Relaxed structures: TiN(001) on NbC(001) (rock salt structure)

The metal film is strained to fit the substrate, and the learned potential PET-MAD placed it. DFT then relaxed the substrate's upper half and the film's two nearest planes, with the rest of the film rigid.

The substrate's slab alone (32 C and 32 Nb atoms), relaxed in r2SCAN+rVV10:
64
Lattice="6.3291 6.3291 0 -6.3291 6.3291 0 0 0 27.0096" pbc="T T F"
C -0.001 3.163 5.5
C 3.164 3.163 5.5
C -3.165 6.328 5.5
C -0.001 6.328 5.5
C 3.164 6.328 5.5
C 6.328 6.328 5.5
C -0.001 9.492 5.5
C 3.164 9.492 5.5
Nb -1.583 1.582 5.676
Nb 1.582 1.582 5.676
Nb -4.747 4.746 5.676
Nb -1.583 4.746 5.676
Nb 1.582 4.746 5.676
Nb 4.746 4.746 5.676
Nb -1.583 7.911 5.676
Nb 1.582 7.911 5.676
Nb 0 0 7.774
C -1.582 1.582 7.774
C 1.582 1.582 7.774
Nb -3.165 3.165 7.774
Nb 0 3.165 7.774
Nb 3.165 3.165 7.774
C -4.747 4.747 7.774
C -1.582 4.747 7.774
C 1.582 4.747 7.774
C 4.747 4.747 7.774
Nb -3.165 6.329 7.774
Nb 0 6.329 7.774
Nb 3.165 6.329 7.774
C -1.582 7.911 7.774
C 1.582 7.911 7.774
Nb 0 9.494 7.774
Nb 1.581 1.581 9.929
Nb -1.583 4.746 9.929
Nb 1.581 4.746 9.929
Nb 4.746 4.746 9.929
Nb -1.583 7.91 9.929
Nb 1.581 7.91 9.929
Nb 4.746 7.91 9.929
Nb 1.581 11.075 9.929
C -0.001 3.163 10.059
C 3.164 3.163 10.059
C -3.165 6.328 10.059
C -0.001 6.328 10.059
C 3.164 6.328 10.059
C 6.328 6.328 10.059
C -0.001 9.492 10.059
C 3.164 9.492 10.059
Nb -0.001 3.163 12.102
Nb 3.164 3.163 12.102
Nb -3.165 6.328 12.102
Nb -0.001 6.328 12.102
Nb 3.164 6.328 12.102
Nb 6.328 6.328 12.102
Nb -0.001 9.492 12.102
Nb 3.164 9.492 12.102
C 1.581 1.581 12.273
C -1.583 4.746 12.273
C 1.581 4.746 12.273
C 4.746 4.746 12.273
C -1.583 7.91 12.273
C 1.581 7.91 12.273
C 4.746 7.91 12.273
C 1.581 11.075 12.273

The strained film alone (36 N and 36 Ti atoms), relaxed in r2SCAN+rVV10:
72
Lattice="6.3291 6.3291 0 -6.3291 6.3291 0 0 0 27.0096" pbc="T T F"
N -0.629 2.486 14.531
N -2.739 4.596 14.531
N 1.481 4.596 14.531
N -4.848 6.705 14.531
N -0.629 6.705 14.531
N 3.59 6.705 14.531
N -2.739 8.815 14.531
N 1.481 8.815 14.531
N -0.629 10.925 14.531
Ti 1.481 2.486 14.687
Ti -0.629 4.596 14.687
Ti 3.59 4.596 14.687
Ti -2.739 6.705 14.687
Ti 1.481 6.705 14.687
Ti 5.7 6.705 14.687
Ti -0.629 8.815 14.687
Ti 3.59 8.815 14.687
Ti 1.481 10.925 14.687
Ti -0.629 2.486 16.695
N 1.481 2.486 16.679
Ti -2.739 4.596 16.695
N -0.629 4.596 16.679
Ti 1.481 4.596 16.695
N 3.59 4.596 16.679
Ti -4.848 6.706 16.695
N -2.739 6.705 16.679
Ti -0.629 6.706 16.695
N 1.481 6.705 16.679
Ti 3.59 6.706 16.695
N 5.7 6.705 16.679
Ti -2.739 8.815 16.695
N -0.629 8.815 16.679
Ti 1.481 8.815 16.695
N 3.59 8.815 16.679
Ti -0.629 10.925 16.695
N 1.481 10.925 16.679
N -0.63 2.485 18.803
Ti 1.48 2.485 18.803
N -2.739 4.595 18.803
Ti -0.63 4.595 18.803
N 1.48 4.595 18.803
Ti 3.59 4.595 18.803
N -4.849 6.705 18.803
Ti -2.739 6.705 18.803
N -0.63 6.705 18.803
Ti 1.48 6.705 18.803
N 3.59 6.705 18.803
Ti 5.699 6.705 18.803
N -2.739 8.814 18.803
Ti -0.63 8.814 18.803
N 1.48 8.814 18.803
Ti 3.59 8.814 18.803
N -0.63 10.924 18.803
Ti 1.48 10.924 18.803
Ti -0.63 2.485 20.916
N 1.48 2.485 20.916
Ti -2.739 4.595 20.916
N -0.63 4.595 20.916
Ti 1.48 4.595 20.916
N 3.59 4.595 20.916
Ti -4.849 6.705 20.916
N -2.739 6.705 20.916
Ti -0.63 6.705 20.916
N 1.48 6.705 20.916
Ti 3.59 6.705 20.916
N 5.699 6.705 20.916
Ti -2.739 8.814 20.916
N -0.63 8.814 20.916
Ti 1.48 8.814 20.916
N 3.59 8.814 20.916
Ti -0.63 10.924 20.916
N 1.48 10.924 20.916
